Relaxed structures: GaP/Al0.375Ga0.625As0.375P0.625 on GaP(001)

Each layer is strained to the substrate's lattice, and an alloy is one quasirandom cell.

Bulk Al0.375Ga0.625As0.375P0.625, strained in its (001) plane (6 Al, 6 As, 10 Ga and 10 P atoms), relaxed in r2SCAN+rVV10:
32
Lattice="7.6863 0 0 0 7.6863 0 0 0 11.2071" pbc="T T T"
Ga 3.846 3.838 0.621
Ga 7.685 3.789 0.65
Ga 3.892 0.003 0.669
Al 7.637 0.054 0.7
As 1.924 0.011 2.096
P 5.762 0.015 2.1
As 1.925 3.833 2.095
As 5.762 3.832 2.098
Ga 5.756 1.877 3.533
Al 1.881 5.766 3.541
Al 5.805 5.814 3.493
Ga 1.93 1.921 3.577
P 3.857 1.905 4.926
P 7.671 1.907 4.922
As 3.858 5.781 4.93
P 7.67 5.781 4.931
Al 7.684 0.006 6.33
Ga 3.89 3.792 6.309
Al 7.635 3.839 6.277
Al 3.845 0.048 6.361
P 1.92 0.016 7.711
P 5.767 0.016 7.71
As 1.917 3.826 7.705
P 5.766 3.827 7.707
Ga 1.921 1.876 9.144
Ga 5.767 1.922 9.097
Ga 1.966 5.809 9.098
Ga 5.723 5.763 9.051
P 3.859 1.906 10.483
P 7.672 1.905 10.477
P 3.86 5.778 10.484
As 7.672 5.78 10.486

A superlattice of the two layers (9 Al, 10 As, 39 Ga and 38 P atoms), relaxed in r2SCAN:
96
Lattice="7.6863 0 0 0 7.6863 0 0 0 33.1184" pbc="T T T"
Ga 7.678 3.837 0.65
Ga 0 0.008 0.663
Ga 3.844 0.036 0.704
Ga 3.854 3.806 0.693
P 1.912 0.008 2.038
P 5.775 0.008 2.04
P 1.912 3.835 2.021
P 5.776 3.835 2.038
Ga 1.911 1.925 3.396
Ga 5.776 1.922 3.402
Ga 1.919 5.762 3.382
Ga 5.768 5.765 3.387
P 3.842 1.923 4.744
P 0.002 5.763 4.748
P 3.842 5.763 4.741
P 0.002 1.923 4.764
Ga 0.001 3.847 6.112
Ga 3.843 3.844 6.103
Ga 0.001 7.683 6.11
Ga 3.842 7.685 6.102
P 1.924 3.844 7.466
P 5.763 3.844 7.465
P 1.924 7.685 7.465
P 5.763 7.685 7.465
Ga 1.922 1.921 8.823
Ga 5.764 1.922 8.824
Ga 1.922 5.764 8.824
Ga 5.764 5.764 8.825
P 0.001 1.922 10.182
P 3.842 1.922 10.183
P 0.001 5.763 10.183
P 3.842 5.763 10.181
Ga 0 -0.001 11.539
Ga 0.003 3.843 11.545
Ga 3.84 3.844 11.541
Ga 3.843 7.684 11.537
P 1.925 3.844 12.91
P 5.761 3.845 12.894
P 1.923 7.683 12.895
P 5.763 7.682 12.893
Ga 5.758 1.921 14.242
Ga 1.928 1.912 14.256
Ga 1.919 5.772 14.267
Ga 5.766 5.762 14.255
P 3.85 1.912 15.62
P 7.679 1.91 15.596
P 3.849 5.771 15.624
P 7.679 5.769 15.623
Ga 7.684 3.823 16.948
Ga 3.879 0.001 17.001
Al 7.647 0.012 16.983
Ga 3.845 3.839 16.965
As 1.909 0.005 18.413
P 5.774 0.009 18.396
As 1.912 3.839 18.414
As 5.773 3.839 18.414
Ga 5.766 1.874 19.832
Al 5.806 5.818 19.804
Ga 1.919 1.921 19.884
Al 1.876 5.766 19.859
P 3.859 1.902 21.218
P 7.669 1.906 21.234
As 3.858 5.781 21.234
P 7.666 5.783 21.243
Al 7.683 0.007 22.635
Ga 3.892 3.789 22.605
Al 7.635 3.839 22.582
Al 3.845 0.049 22.658
P 1.921 0.018 24.007
P 5.764 0.017 24.008
As 1.919 3.828 24.002
P 5.765 3.827 24.005
Ga 5.723 5.764 25.346
Ga 1.921 1.876 25.437
Ga 5.765 1.922 25.391
Ga 1.967 5.811 25.393
P 3.859 1.907 26.776
P 7.67 1.903 26.767
P 3.861 5.781 26.777
As 7.672 5.781 26.78
Ga 3.846 3.84 28.115
Ga 7.685 3.786 28.144
Ga 3.896 0.005 28.17
Al 7.634 0.056 28.199
As 1.923 0.014 29.585
P 5.763 0.021 29.607
As 1.927 3.832 29.586
As 5.762 3.834 29.589
Ga 5.753 1.89 31.037
Al 1.877 5.769 31.02
Al 5.81 5.809 30.985
Ga 1.936 1.921 31.067
P 3.851 1.916 32.426
P 7.68 1.916 32.401
As 3.852 5.769 32.401
P 7.677 5.773 32.41
